Relaxed structures from a DFT study of these cases:
- C on O's site with added F near the interface of amorphous SiO2 on amorphous InGaZnO4 (model 2)
- C on O's site near the interface of amorphous SiO2 on amorphous InGaZnO4 (model 2)

They can include metastable forms and reference structures, such as a clean host or a free molecule. Learned potentials proposed many of the starting structures, and made any amorphous part.

A periodic cell (CGa20In20O149Si35Zn20), relaxed in r2SCAN:
245
Lattice="11 0 0 0 11 0 0 0 26.7144" pbc="T T T"
O 7.003 1.458 0.129
In 8.436 5.812 0.141
In 0.004 9.005 0.069
Zn 9.035 1.121 0.221
O 3.517 9.029 0.154
Zn 10.724 3.487 0.627
O 7.252 3.966 0.56
O 6.73 6.93 0.775
O 6.795 9.501 0.921
Zn 5.926 0.217 1.029
O 9.749 10.505 0.993
Ga 2.55 10.499 1.103
Zn 2.676 7.539 1.254
O 9.727 7.743 1.273
Zn 2.352 2.532 1.735
O 3.976 6.221 1.713
O 4.24 0.016 1.792
O 9.531 2.364 1.776
O 1.442 9.156 1.82
O 1.017 4.049 2.028
O 1.631 0.825 2.15
O 9.095 5.291 2.132
In 8.484 9.17 2.263
Zn 10.568 0.695 2.435
Zn 10.71 6.525 2.383
In 7.899 3.397 2.589
In 5.744 6.615 2.619
O 1.496 6.812 2.94
O 3.536 3.3 2.978
In 2.847 5.222 3.202
O 6.589 1.921 3.285
Ga 4.563 10.212 3.45
O 7.493 7.585 3.495
O 8.938 10.736 3.544
O 6.763 5.02 3.681
Ga 1.623 8.561 3.651
O 3.528 8.713 3.722
In 0.066 3.597 3.818
O 6.359 10.107 3.765
Ga 8.513 5.923 3.881
Zn 4.824 2.346 4.005
O 0.158 1.611 4.224
Zn 1.916 0.801 4.261
Ga 7.348 0.609 4.386
O 9.134 4 4.406
O 4.462 6.218 4.445
O 3.855 0.583 4.468
O 10.09 6.676 4.468
O 0.913 9.981 4.629
Zn 10.111 0.07 5.125
O 1.555 4.621 5.074
Zn 6.882 8.612 5.154
Ga 5.753 5.107 5.376
Ga 3.71 7.674 5.465
O 8.622 1.275 5.592
O 4.599 3.586 5.602
O 1.781 7.744 5.562
O 5.029 8.95 5.991
O 6.162 0.894 6.145
Ga 2.781 3.586 6.098
O 2.337 1.782 6.239
In 0.249 6.315 6.202
O 6.663 6.705 6.215
O 8.295 9.454 6.203
In 9.013 3.146 6.412
In 4.308 0.011 6.475
O 7.061 4.177 6.453
Ga 1.08 9.447 6.489
O 10.967 10.942 6.921
O 3.939 6.624 7.036
O 9.568 5.19 7.078
Zn 7.83 0.222 7.209
Zn 6.113 2.602 7.208
O 2.683 9.899 7.238
Ga 0.892 1.446 7.393
Ga 7.782 5.752 7.364
O 10.83 2.93 7.475
O 10.936 8.307 7.55
Zn 5.502 7.689 7.556
Ga 9.105 8.743 7.666
O 2.788 4.101 7.849
O 7.947 2.033 8.055
O 1.006 6.065 8.3
Ga 2.896 5.926 8.352
O 4.433 0.617 8.541
O 8.52 7.203 8.469
Zn 10.868 4.474 8.693
Zn 3.337 2.525 8.824
O 8.346 9.998 8.85
O 5.407 3.016 8.957
O 6.959 5.39 9.048
O 1.705 1.412 9.06
O 5.36 8.73 9.095
In 3.474 9.799 9.176
O 2.65 7.832 9.505
Ga 0.722 7.877 9.458
Ga 8.442 2.41 9.741
O 4.061 5.726 9.816
Ga 5.521 4.587 9.898
O 9.158 4.079 10.005
Ga 8.496 5.994 9.973
O 0.598 9.762 9.997
Zn 9.812 10.509 10.046
O 9.927 1.421 10.179
In 6.96 9.008 10.348
In 5.155 1.322 10.44
Ga 0.666 1.937 10.445
O 3.725 2.838 10.8
O 0.957 3.761 10.771
O 10.22 5.943 10.81
Ga 3.778 7.179 11.04
O 7.22 2.078 11.111
C 10.918 7.127 11.13
O 3.471 10.776 11.051
O 7.844 7.229 11.193
O 5.995 10.634 11.391
Ga 2.643 4.013 11.606
O 8.598 9.928 11.588
Zn 10.257 4.24 11.732
O 5.922 4.816 11.696
In 1.57 10.223 11.783
O 5.324 7.923 11.887
O 0.886 1.189 12.108
O 2.954 5.796 12.196
O 2.787 8.417 12.193
Zn 1.383 7.096 12.436
In 9.57 8.267 12.365
In 7.497 0.458 12.57
Zn 6.862 3.44 12.596
In 6.673 6.468 12.774
In 4.402 9.748 12.759
O 2.546 3.533 13.386
O 0.348 9.183 13.365
O 8.069 4.771 13.48
O 6.16 1.978 13.565
O 10.348 3.61 13.586
O 2.477 10.603 13.834
O 8.996 0.832 13.862
In 0.977 2.179 13.886
O 8.246 7.553 13.889
O 5.645 10.599 14.199
In 3.347 5.223 14.255
O 5.264 6.258 14.396
Si 1.185 9.952 14.542
Si 9.14 4.182 14.57
Si 5.591 1.104 14.811
O 0.188 0.171 15.038
Si 9.542 0.076 15.148
O 2.104 6.538 15.192
O 4.118 1.608 15.258
O 8.964 9.576 15.273
Si 8.181 8.18 15.389
O 8.341 3.093 15.451
O 4.019 8.279 15.582
O 1.626 2.615 15.728
O 9.793 5.172 15.699
Si 5.292 7.287 15.683
O 6.598 8.209 15.748
O 1.478 9.032 15.825
O 6.576 1.265 16.102
Si 2.514 7.821 16.075
Si 3.148 2.526 16.153
O 3.881 4.074 16.155
O 9.165 0.831 16.52
Si 7.99 1.933 16.524
O 8.866 7.37 16.59
O 5.13 6.295 16.955
Si 9.39 5.933 17.091
Si 4.657 4.826 17.427
O 3.148 2.035 17.677
O 2.611 7.607 17.664
O 5.92 3.96 17.868
O 8.231 5.148 17.898
O 7.999 2.513 18.026
O 10.574 6.205 18.158
O 0.752 0.835 18.419
Si 7.4 3.917 18.532
O 3.645 4.916 18.658
Si 2.015 1.832 18.801
Si 2.595 7.983 19.23
O 1.384 3.241 19.274
O 9.888 9.818 19.262
O 3.01 9.517 19.509
Si 10.864 0.102 19.578
Si 10.868 6.595 19.717
O 1.134 7.59 19.778
O 2.901 1.147 19.975
O 7.375 3.95 20.14
O 3.646 7.098 20.065
Si 3.799 5.504 20.171
O 9.918 1.177 20.36
O 9.687 7.465 20.426
O 0.132 5.202 20.52
Si 9.297 9.03 20.603
Si 2.571 10.678 20.558
Si 1.257 4.037 20.678
O 0.972 10.582 20.654
O 5.254 5.279 20.758
O 2.658 4.775 21.042
O 7.705 9.089 20.96
Si 6.487 4.479 21.396
Si 9.395 0.624 21.803
O 0.983 2.908 21.803
O 9.829 10.013 21.837
O 7.773 0.571 21.904
O 3.207 10.576 22.01
O 5.868 3.249 22.241
Si 7.245 10.041 22.226
O 7.325 5.481 22.311
O 5.654 9.898 22.319
O 10.044 1.543 22.956
Si 4.421 10.636 23.049
Si 0.47 2.285 23.197
O 4.931 1.112 23.45
O 9.616 4.997 23.435
O 8.806 7.419 23.383
Si 5.333 2.656 23.63
Si 8.26 5.895 23.563
O 7.854 9.757 23.71
O 1.396 1.228 24.027
O 3.967 3.377 24.188
O 0.479 3.489 24.257
O 0.94 6.012 24.295
Si 8.871 8.685 24.395
O 3.898 9.911 24.383
Si 10.779 4.901 24.529
O 6.492 2.887 24.753
O 3.22 7.347 24.802
O 10.318 9.172 24.844
O 7.577 5.668 24.979
Si 2.065 6.374 25.401
Si 4.003 8.653 25.382
O 5.583 8.313 25.468
Si 1.224 1.26 25.658
Si 3.477 3.525 25.723
O 8.158 8.228 25.805
O 2.765 4.961 25.923
O 10.246 4.908 26.081
O 10.801 1.813 26.199
O 2.397 2.36 26.255
O 1.555 10.798 26.255
Si 6.393 2.932 26.377
O 1.315 7.144 26.608
Si 6.737 8.269 26.567
O 4.78 3.18 26.67

A periodic cell (CGa20In20O149Si35Zn20, charge +3, net moment 1 μB), relaxed in r2SCAN:
245
Lattice="11 0 0 0 11 0 0 0 26.7144" pbc="T T T"
Zn 8.78 1.333 0.105
O 4.564 3.18 0.075
O 3.577 9.008 0.061
O 1.205 6.971 0.156
O 6.776 1.449 0.303
In 10.743 9.094 0.25
Zn 10.792 3.409 0.574
O 7.069 3.961 0.707
O 6.574 6.884 0.743
O 6.508 9.505 0.682
Ga 2.559 10.367 0.826
O 9.41 10.639 0.821
Zn 5.664 0.183 1.213
Zn 2.829 7.63 1.227
O 3.801 0.478 1.488
Zn 2.815 2.168 1.616
Zn 0.107 6.059 1.614
O 9.452 2.469 1.692
O 3.875 6.146 1.696
O 1.352 9.238 1.707
O 1.005 4.274 1.926
O 9.148 5.538 1.897
O 9.682 8.122 1.955
In 8.079 9.578 2.147
Zn 10.291 0.716 2.244
O 1.129 1.329 2.45
In 5.641 6.654 2.617
In 8.14 3.712 2.785
O 3.416 3.179 3.111
In 2.814 5.166 3.141
Ga 8.816 6.909 3.136
O 3.497 8.688 3.128
O 6.28 10.619 3.177
O 1.135 6.744 3.254
O 7.236 7.955 3.353
O 6.75 2.319 3.521
Ga 1.623 8.558 3.505
O 8.962 10.911 3.499
In 0.492 3.103 3.625
O 6.851 5.229 3.568
Ga 4.647 9.973 3.76
Zn 4.91 2.407 3.977
Zn 1.931 0.607 4.127
O 9.716 3.874 4.288
O 3.851 0.54 4.387
Ga 7.425 0.838 4.359
O 4.451 6.192 4.503
O 0.957 9.89 4.586
O 9.446 6.834 4.877
O 1.857 4.54 5.015
O 0.642 1.689 5.148
Zn 10.149 10.917 5.146
Ga 6.054 5.176 5.26
In 0.436 6.153 5.31
Zn 7.006 8.55 5.271
O 5.021 9.056 5.401
O 8.8 1.276 5.573
Ga 3.834 7.574 5.636
O 1.943 7.734 5.595
O 4.969 3.671 5.75
O 6.305 0.886 6.06
O 6.728 6.779 6.128
O 8.478 9.484 6.114
Ga 3.129 3.749 6.168
In 9.437 3.117 6.291
O 7.583 4.372 6.275
Ga 8.54 6.023 6.389
In 4.368 0.281 6.46
Ga 1.266 9.387 6.51
O 2.897 1.944 6.624
O 10.253 5.199 6.786
O 0.102 10.817 6.919
Ga 1.045 1.419 7.056
Zn 6.451 2.833 7.125
Zn 7.974 0.278 7.168
O 2.928 9.905 7.178
O 4.045 6.825 7.318
Ga 9.308 8.765 7.591
O -0.001 2.803 7.737
O 0.133 8.384 7.731
O 8.176 2.114 7.912
O 2.902 4.266 7.936
Zn 5.868 7.295 7.868
O 8.632 7.048 8.027
Zn 0.315 4.591 8.388
Ga 2.957 6.035 8.535
O 4.648 0.791 8.592
Zn 3.257 2.315 8.651
O 5.629 8.943 8.846
O 8.498 9.972 8.762
O 1.715 1.117 8.905
O 1.177 6.229 8.896
O 6.224 3.176 9.12
In 3.762 9.926 9.131
O 6.332 5.948 9.206
Ga 0.903 7.977 9.427
Ga 8.141 6.063 9.537
Ga 8.24 2.735 9.636
O 2.805 8.117 9.716
Ga 0.519 1.999 9.958
O 8.995 4.467 9.966
Zn 9.8 10.743 9.974
Ga 5.413 4.568 10.066
O 9.737 1.642 10.172
O 0.908 3.804 10.325
In 7.09 9.129 10.281
In 5.467 1.487 10.412
O 4.001 3.066 10.407
O 3.626 5.648 10.39
O 0.24 9.405 10.503
O 8.256 7.307 10.937
Ga 2.604 4.066 11.073
O 3.563 10.71 11.148
Ga 3.838 7.389 11.159
O 7.372 2.252 11.27
O 6.196 10.762 11.398
Zn 10.195 4.343 11.536
O 0.293 7.008 11.487
O 8.69 10.013 11.521
O 0.963 1.339 11.666
O 5.569 7.944 11.71
O 6.017 4.872 11.771
In 1.643 10.41 11.867
In 9.864 8.476 12.141
C 0.16 5.926 12.203
O 3.032 8.375 12.529
In 7.819 0.646 12.553
In 7.04 6.476 12.581
In 4.752 9.751 12.669
Zn 6.683 3.471 12.849
O 2.398 3.811 12.827
O 0.76 5.932 13.319
O 0.52 9.174 13.438
In 0.909 2.325 13.488
O 10.114 3.427 13.474
O 6.208 1.79 13.564
O 8.842 7.433 13.637
O 7.916 4.754 13.713
Zn 1.72 7.61 13.667
O 9.253 0.44 13.977
O 1.494 0.412 14.117
O 4.492 5.888 14.11
O 5.397 10.503 14.412
In 2.672 4.967 14.528
Si 9.071 4.018 14.617
O 6.591 7.295 14.636
Si 5.452 1.056 14.817
Si 0.914 10.092 14.803
O 3.946 1.655 14.978
Si 8.119 7.825 15.045
O 8.107 9.409 15.209
O 1.733 3.178 15.254
Si 5.17 6.764 15.275
O 8.318 2.831 15.422
O 2.074 6.779 15.448
Si 9.158 10.634 15.367
O 2.097 9.348 15.603
O 4.337 8.087 15.661
O 9.768 4.935 15.788
O 10.635 10.092 15.753
Si 3.03 2.509 15.977
O 6.268 1.39 16.181
Si 2.813 8.031 16.213
O 3.881 3.898 16.266
O 8.595 7.128 16.394
O 8.705 0.508 16.619
Si 7.788 1.819 16.576
O 5.426 5.926 16.632
Si 9.254 5.808 17.085
O 2.591 1.717 17.267
Si 4.728 4.701 17.42
O 2.799 7.93 17.788
O 8.136 5.035 17.953
O 7.964 2.422 18.051
O 5.835 3.786 18.09
O 10.389 6.289 18.128
O 0.453 0.748 18.413
O 3.654 5.123 18.525
Si 1.745 1.724 18.636
Si 7.363 3.79 18.634
O 1.251 3.193 19.093
Si 2.591 8.023 19.39
O 9.798 9.719 19.395
Si 10.692 0.056 19.668
O 2.786 1.143 19.726
Si 10.793 6.589 19.689
O 1.079 7.563 19.685
O 2.984 9.507 19.834
Si 3.754 5.461 20.12
O 7.388 3.804 20.238
O 3.565 7.051 20.22
O 9.708 1.113 20.416
O 0.086 5.157 20.41
Si 1.175 3.959 20.531
O 9.675 7.404 20.549
Si 2.49 10.822 20.612
O 5.189 5.106 20.691
Si 9.231 8.952 20.748
O 0.888 10.716 20.735
O 2.608 4.626 20.878
O 7.641 8.992 21.115
Si 6.443 4.419 21.407
O 0.88 2.838 21.672
Si 9.274 0.586 21.892
O 3.197 0.005 22.029
O 9.759 9.983 21.957
O 7.665 0.498 22.065
O 7.251 5.566 22.178
Si 7.15 9.964 22.347
O 5.892 3.256 22.39
O 5.548 9.877 22.373
O 9.947 1.57 22.978
Si 0.396 2.292 23.111
Si 4.367 10.715 23.076
O 9.459 4.908 23.42
O 8.811 7.366 23.427
Si 8.148 5.879 23.471
O 4.993 1.079 23.665
Si 5.321 2.654 23.755
O 7.746 9.645 23.842
O 1.3 1.231 23.978
O 0.469 3.54 24.137
O 3.905 3.349 24.233
O 3.737 9.838 24.285
O 0.706 6.079 24.421
Si 10.635 4.859 24.496
Si 8.815 8.594 24.475
O 7.329 5.64 24.817
O 6.392 2.93 24.948
O 2.978 7.326 24.889
O 10.255 9.062 24.989
Si 3.941 8.576 25.243
O 5.493 8.129 25.294
Si 1.872 6.318 25.5
Si 1.067 1.27 25.588
Si 3.332 3.493 25.726
O 2.594 4.909 25.924
O 8.113 8.064 25.893
O 10.638 1.839 26.088
O 10.085 4.812 26.052
O 2.25 2.321 26.236
O 1.334 10.825 26.271
Si 6.59 8.181 26.471
Si 6.198 2.912 26.559
In 8.135 5.594 26.666

A periodic cell (CGa20In20O149Si35Zn20, charge +4), relaxed in r2SCAN:
245
Lattice="11 0 0 0 11 0 0 0 26.7144" pbc="T T T"
O 1.274 6.981 0.022
In 8.342 5.763 0.073
O 3.525 9.102 0.149
Zn 8.92 1.117 0.202
O 6.932 1.426 0.186
Zn 10.616 3.417 0.55
O 7.192 3.953 0.573
O 6.712 6.928 0.727
Zn 5.793 0.133 0.94
O 6.741 9.48 0.909
O 9.695 10.52 0.942
Ga 2.484 10.548 1.071
Zn 2.716 7.641 1.226
O 9.781 7.747 1.19
Zn 2.274 2.627 1.65
Zn 10.994 6.271 1.636
O 3.933 6.287 1.722
O 4.135 0.103 1.805
O 9.476 2.387 1.817
O 1.424 9.161 1.764
O 0.888 4.174 1.904
O 1.507 0.902 2.092
O 9.086 5.357 2.083
In 8.522 9.155 2.171
Zn 10.491 0.714 2.374
In 7.87 3.523 2.612
In 5.727 6.71 2.566
O 1.317 6.775 3.001
O 3.309 3.349 3.057
In 2.815 5.334 3.237
O 6.505 2.097 3.334
O 7.434 7.735 3.412
O 8.882 10.822 3.442
Ga 4.436 10.323 3.477
Ga 1.483 8.54 3.579
In 0.059 3.612 3.728
O 6.768 5.171 3.662
Ga 8.572 6.122 3.766
O 3.4 8.821 3.768
O 6.22 10.251 3.846
Zn 4.715 2.458 4.015
Zn 1.831 0.771 4.095
Ga 7.346 0.696 4.197
O 0.179 1.693 4.382
O 9.195 4.155 4.407
O 4.4 6.354 4.423
O 3.719 0.696 4.502
O 0.742 9.993 4.5
O 9.758 7.015 4.795
Zn 9.97 0.169 5.083
O 1.456 4.675 5.135
Zn 6.792 8.709 5.104
Ga 5.705 5.256 5.309
O 8.458 1.407 5.533
Ga 3.625 7.782 5.471
O 4.523 3.75 5.607
O 1.692 7.795 5.573
In 0.159 6.312 6.081
O 4.915 9.069 6.091
O 8.158 9.695 6.091
Ga 2.733 3.72 6.163
O 6.544 6.858 6.184
Ga 0.932 9.472 6.319
O 5.97 1.108 6.422
In 8.943 3.282 6.351
O 6.998 4.331 6.402
In 4.192 0.143 6.528
O 2.453 1.91 6.559
O 10.845 10.982 6.867
O 3.873 6.657 7.034
O 2.486 10.061 7.102
Zn 7.682 0.458 7.161
Zn 6.011 2.864 7.216
O 9.465 5.288 7.22
Ga 0.801 1.475 7.298
Ga 7.679 5.896 7.291
O 10.747 2.942 7.492
O 10.778 8.385 7.466
Ga 8.981 8.911 7.47
Zn 5.375 7.804 7.57
O 2.676 4.199 7.956
O 7.965 2.305 8.107
O 0.9 6.106 8.254
Ga 2.815 6.029 8.358
O 8.205 7.5 8.365
Zn 10.833 4.509 8.587
O 8.275 10.21 8.734
O 4.217 0.641 8.764
Zn 3.195 2.513 8.757
O 5.31 3.235 8.997
O 1.528 1.197 9.082
O 7.024 5.437 9.07
In 2.644 10.256 9.114
Ga 0.518 7.8 9.157
O 2.435 7.942 9.244
O 5.268 8.363 9.389
Ga 8.579 2.72 9.74
Ga 8.59 6.268 9.795
Ga 5.518 4.822 9.91
Zn 9.758 10.657 9.902
O 3.912 5.815 9.995
O 0.459 9.649 9.974
O 9.339 4.465 10.131
In 7.008 9.156 10.121
In 5.279 1.592 10.338
O 9.88 1.53 10.35
O 10.243 7.138 10.389
Ga 0.673 1.868 10.547
Ga 3.867 7.732 10.564
O 3.471 2.741 10.774
O 0.845 3.637 10.938
O 7.311 2.236 11.068
O 7.753 7.293 11.146
O 3.292 9.712 11.071
O 5.938 10.792 11.317
Ga 2.592 4.257 11.387
O 8.627 9.867 11.463
O 5.888 4.839 11.795
In 1.38 9.814 11.828
Zn 10.349 4.543 11.86
O 2.243 7.253 11.873
C 1.721 6.106 12.001
O 1.141 0.916 12.088
O 4.96 7.92 12.172
In 9.527 8.08 12.176
In 7.618 0.515 12.425
O 0.568 5.979 12.546
Zn 7.085 3.538 12.576
In 6.512 6.641 12.652
In 4.511 9.843 12.8
O 2.765 3.672 13.221
O 8.75 4.478 13.251
O 0.151 8.911 13.269
O 6.325 2.063 13.571
In 1.421 2.037 13.727
O 9.139 0.709 13.757
O 8.251 7.411 13.791
O 2.469 9.992 13.764
O 10.887 3.417 14.142
O 5.828 10.631 14.147
In 3.822 4.928 14.322
O 5.506 6.071 14.46
Si 1.102 9.493 14.504
Si 9.438 3.958 14.641
Si 5.77 1.127 14.773
O 0.292 10.819 15.031
Si 9.631 10.938 15.065
O 4.204 1.491 15.153
O 8.973 9.464 15.218
Si 8.193 8.071 15.292
O 8.396 3.089 15.478
Zn 0.983 4.531 15.548
O 2.331 5.911 15.546
O 3.979 7.914 15.524
O 1.943 2.778 15.606
O 6.603 8.184 15.645
O 1.345 8.386 15.635
Si 5.393 7.15 15.73
O 10.065 5.019 15.844
O 6.659 1.277 16.12
Si 3.407 2.417 16.205
O 4.255 3.872 16.211
Si 2.543 7.441 16.165
O 9.281 0.775 16.396
Si 8.113 1.87 16.541
O 8.814 7.158 16.454
O 5.348 6.175 17.008
Si 9.466 5.888 17.177
Si 4.891 4.714 17.534
O 3.176 1.83 17.641
O 2.664 7.535 17.736
O 8.198 2.405 18.049
O 6.112 3.842 18.02
O 8.407 5.022 17.995
O 10.681 6.295 18.139
O 0.771 0.743 18.372
O 3.719 4.82 18.598
Si 7.601 3.775 18.661
Si 2.028 1.715 18.798
O 1.436 3.168 19.189
O 9.888 9.735 19.222
Si 2.69 7.905 19.326
Si 10.874 0.008 19.545
O 3.12 9.43 19.581
Si 10.939 6.579 19.762
O 1.228 7.528 19.871
O 2.915 1.071 19.971
Si 3.872 5.373 20.148
O 3.755 6.971 20.075
O 9.953 1.12 20.296
O 7.57 3.801 20.254
O 0.173 5.123 20.44
O 9.733 7.418 20.437
Si 1.289 3.951 20.623
O 5.35 5.069 20.617
Si 9.296 8.98 20.593
O 0.996 10.467 20.588
Si 2.592 10.607 20.581
O 7.702 9.025 20.925
O 2.704 4.661 20.984
Si 6.566 4.385 21.414
Si 9.371 0.598 21.735
O 0.981 2.839 21.743
O 7.748 0.533 21.779
O 9.828 9.993 21.793
O 3.172 10.588 22.049
Si 7.216 10.016 22.156
O 5.922 3.197 22.284
O 7.302 5.506 22.266
O 5.622 9.863 22.252
O 9.988 1.543 22.883
Si 4.428 10.606 23.041
Si 0.419 2.262 23.146
O 8.776 7.446 23.34
O 9.584 5.025 23.405
O 4.984 1.054 23.474
Si 8.23 5.926 23.521
Si 5.35 2.603 23.656
O 7.826 9.786 23.651
O 1.324 1.205 23.997
O 3.957 3.302 24.181
O 0.424 3.478 24.197
O 0.908 6.001 24.338
Si 8.839 8.718 24.342
O 3.878 9.884 24.363
Si 10.736 4.891 24.498
O 6.474 2.864 24.803
O 10.297 9.2 24.775
O 7.518 5.689 24.921
O 3.133 7.348 24.898
O 5.544 8.28 25.443
Si 3.975 8.652 25.378
Si 2.032 6.302 25.456
Si 1.139 1.241 25.616
Si 3.445 3.459 25.702
O 8.132 8.277 25.763
O 2.756 4.898 25.922
O 10.194 4.894 26.06
O 10.707 1.779 26.162
O 2.32 2.328 26.238
O 1.477 10.782 26.229
Si 6.333 2.895 26.417
Si 6.714 8.27 26.52
O 4.713 3.111 26.697
In 10.955 9.062 26.705

A periodic cell (CGa20In20O149Si35Zn20, charge +2), relaxed in r2SCAN:
245
Lattice="11 0 0 0 11 0 0 0 26.7144" pbc="T T T"
O 1.292 7.014 0.021
In 10.98 9.088 0.018
In 8.331 5.834 0.093
O 3.483 9.169 0.05
Zn 8.932 1.144 0.232
O 6.946 1.468 0.186
Zn 10.589 3.461 0.577
O 7.183 4.001 0.584
O 6.637 6.97 0.705
O 6.768 9.527 0.91
Zn 5.823 0.184 0.958
O 9.726 10.553 0.973
Ga 2.499 10.593 1.075
Zn 2.755 7.693 1.196
O 9.788 7.771 1.2
Zn 2.247 2.678 1.674
Zn 0.005 6.299 1.666
O 3.942 6.338 1.727
O 4.17 0.085 1.8
O 9.444 2.407 1.8
O 1.465 9.184 1.762
O 0.855 4.207 1.934
O 1.558 0.931 2.104
O 9.074 5.396 2.09
In 8.54 9.195 2.189
Zn 10.523 0.775 2.416
In 7.876 3.561 2.623
In 5.737 6.747 2.593
O 3.345 3.41 3.015
O 1.337 6.814 3.003
O 6.526 2.116 3.327
In 2.842 5.387 3.264
O 7.463 7.765 3.413
Ga 4.481 10.348 3.491
O 8.904 10.853 3.469
Ga 1.534 8.574 3.589
O 6.78 5.199 3.682
In 0.08 3.68 3.806
Ga 8.578 6.143 3.796
O 3.451 8.845 3.756
O 6.268 10.285 3.848
Zn 4.737 2.508 3.998
Ga 7.378 0.738 4.217
Zn 1.871 0.843 4.157
O 0.145 1.701 4.264
O 9.188 4.193 4.434
O 4.438 6.404 4.42
O 3.789 0.735 4.49
O 0.799 10.04 4.49
O 9.803 7.013 4.793
Zn 9.971 0.207 5.112
O 1.502 4.723 5.125
Zn 6.834 8.754 5.126
Ga 5.714 5.288 5.344
O 4.531 3.792 5.546
Ga 3.674 7.834 5.485
O 8.458 1.458 5.571
O 1.745 7.839 5.562
Ga 2.769 3.719 6.148
In 0.182 6.363 6.131
O 4.954 9.134 6.086
O 8.189 9.744 6.121
O 6.601 6.895 6.16
Ga 0.975 9.518 6.309
O 2.397 1.906 6.352
In 8.939 3.347 6.41
O 5.988 1.177 6.54
O 6.979 4.364 6.47
In 4.201 0.239 6.559
O 10.876 0.017 6.847
O 3.971 6.687 7.012
O 2.527 10.111 7.098
Zn 7.715 0.504 7.224
Ga 0.831 1.518 7.272
O 10.825 3.027 7.325
O 9.48 5.338 7.336
Ga 7.689 5.948 7.334
Zn 6.073 2.901 7.412
O 10.804 8.405 7.409
Ga 9.012 8.957 7.51
Zn 5.446 7.873 7.568
O 2.81 4.209 7.92
O 8.003 2.375 8.183
O 1.008 6.144 8.166
Ga 2.921 6.055 8.351
O 8.163 7.574 8.386
Zn 0.05 4.461 8.62
O 4.197 0.757 8.841
O 8.362 10.268 8.773
O 1.553 1.246 9.016
Zn 3.171 2.663 9.003
O 7.052 5.466 9.093
Ga 0.594 7.833 9.093
In 2.658 10.326 9.126
O 5.314 3.259 9.177
O 2.512 7.986 9.185
O 5.355 8.47 9.364
Ga 8.65 6.26 9.8
Ga 8.559 2.765 9.859
O 0.539 9.676 9.901
Ga 5.575 4.877 10.019
O 4.027 5.933 9.959
Zn 9.831 10.684 9.997
O 0.95 3.742 10.224
O 10.246 7.241 10.231
In 7.112 9.158 10.156
O 9.261 4.479 10.339
O 9.905 1.583 10.36
In 5.245 1.599 10.501
Ga 0.708 1.931 10.509
Ga 3.957 7.805 10.509
O 3.394 2.796 11.016
O 3.361 9.71 11.062
O 7.323 2.194 11.182
O 7.838 7.282 11.188
O 5.974 10.776 11.361
O 8.707 9.846 11.525
Ga 2.222 4.227 11.583
O 2.08 7.325 11.779
In 1.43 9.739 11.795
O 6.063 4.824 11.861
C 1.473 6.233 11.943
O 1.073 0.818 11.956
Zn 10.308 4.44 11.99
O 4.998 7.895 12.152
In 9.644 7.974 12.21
O 0.264 6.22 12.419
In 7.665 0.45 12.528
Zn 7.203 3.478 12.739
In 6.606 6.691 12.726
O 0.871 3.624 12.821
In 4.557 9.803 12.848
O 0.158 8.986 13.281
O 8.902 4.186 13.459
In 4.128 4.691 13.552
O 6.42 1.968 13.726
O 2.517 9.944 13.742
O 9.343 0.721 13.796
In 0.689 1.706 13.764
O 8.346 7.4 13.872
O 6.045 10.509 14.105
O 5.692 5.936 14.428
Si 1.168 9.445 14.508
O 2.404 2.642 14.648
Zn 1.251 4.342 14.807
Si 5.906 0.943 14.893
Si 9.384 3.872 15.002
O 10.766 3.032 15.099
O 0.346 10.77 15.1
Si 9.665 10.905 15.163
O 8.887 9.504 15.254
O 4.37 1.135 15.351
O 3.952 7.692 15.45
Si 8.145 8.07 15.367
O 2.171 5.774 15.526
O 6.532 8.105 15.616
O 1.37 8.321 15.601
O 8.182 3.085 15.723
Si 5.383 6.965 15.668
Si 3.411 2.33 15.857
O 9.793 5.194 15.86
O 4.323 3.682 16.107
Si 2.493 7.232 16.086
O 6.792 0.992 16.246
O 9.365 0.777 16.471
Si 8.127 1.787 16.704
O 8.719 7.315 16.662
O 5.362 6.012 16.966
O 2.55 1.975 17.139
Si 9.355 5.946 17.244
Si 4.88 4.525 17.407
O 2.623 7.45 17.668
O 6.099 3.707 18.032
O 8.336 5.022 18.082
O 8.214 2.322 18.213
O 10.57 6.321 18.226
O 0.553 0.712 18.297
Si 1.821 1.72 18.54
O 3.733 4.66 18.52
Si 7.572 3.734 18.701
O 1.288 3.104 19.176
Si 2.675 7.83 19.237
O 9.859 9.7 19.306
O 2.922 1.001 19.485
O 3.128 9.351 19.522
Si 10.823 -0.001 19.562
Si 10.927 6.564 19.804
O 1.228 7.507 19.864
Si 3.866 5.276 20.031
O 3.738 6.874 19.963
O 7.546 3.77 20.304
O 9.93 1.103 20.356
Si 2.643 10.657 20.357
O 0.171 5.109 20.49
O 1.047 10.538 20.53
Si 1.261 3.905 20.589
O 5.32 5.03 20.614
O 9.775 7.404 20.582
Si 9.319 8.954 20.688
O 2.705 4.573 20.894
O 7.726 9.005 21.015
Si 6.524 4.358 21.424
O 7.758 0.523 21.849
Si 9.38 0.589 21.797
O 0.989 2.815 21.752
O 3.308 10.861 21.794
O 9.865 9.993 21.869
Si 7.219 10.011 22.213
O 5.878 3.161 22.294
O 7.245 5.473 22.311
O 5.628 9.866 22.266
O 9.99 1.551 22.937
Si 4.396 10.647 22.949
Si 0.426 2.277 23.158
O 9.564 5.03 23.424
O 8.738 7.435 23.367
Si 8.195 5.911 23.54
O 4.977 1.025 23.566
Si 5.333 2.59 23.68
O 7.822 9.786 23.712
O 1.334 1.229 24.02
O 3.72 9.805 24.147
O 3.94 3.297 24.199
O 0.427 3.504 24.2
O 0.904 6.02 24.349
Si 8.833 8.699 24.374
Si 10.728 4.911 24.508
O 6.465 2.891 24.81
O 10.295 9.164 24.806
O 7.496 5.684 24.949
O 3.177 7.317 24.899
Si 3.943 8.697 25.29
O 5.543 8.446 25.405
Si 2.038 6.314 25.461
Si 1.131 1.276 25.635
Si 3.441 3.47 25.721
O 8.119 8.252 25.791
O 2.746 4.906 25.937
O 10.183 4.929 26.068
O 10.702 1.825 26.171
O 1.453 10.816 26.248
O 2.318 2.347 26.259
Si 6.339 2.936 26.425
Si 6.683 8.324 26.518
O 4.716 3.134 26.708
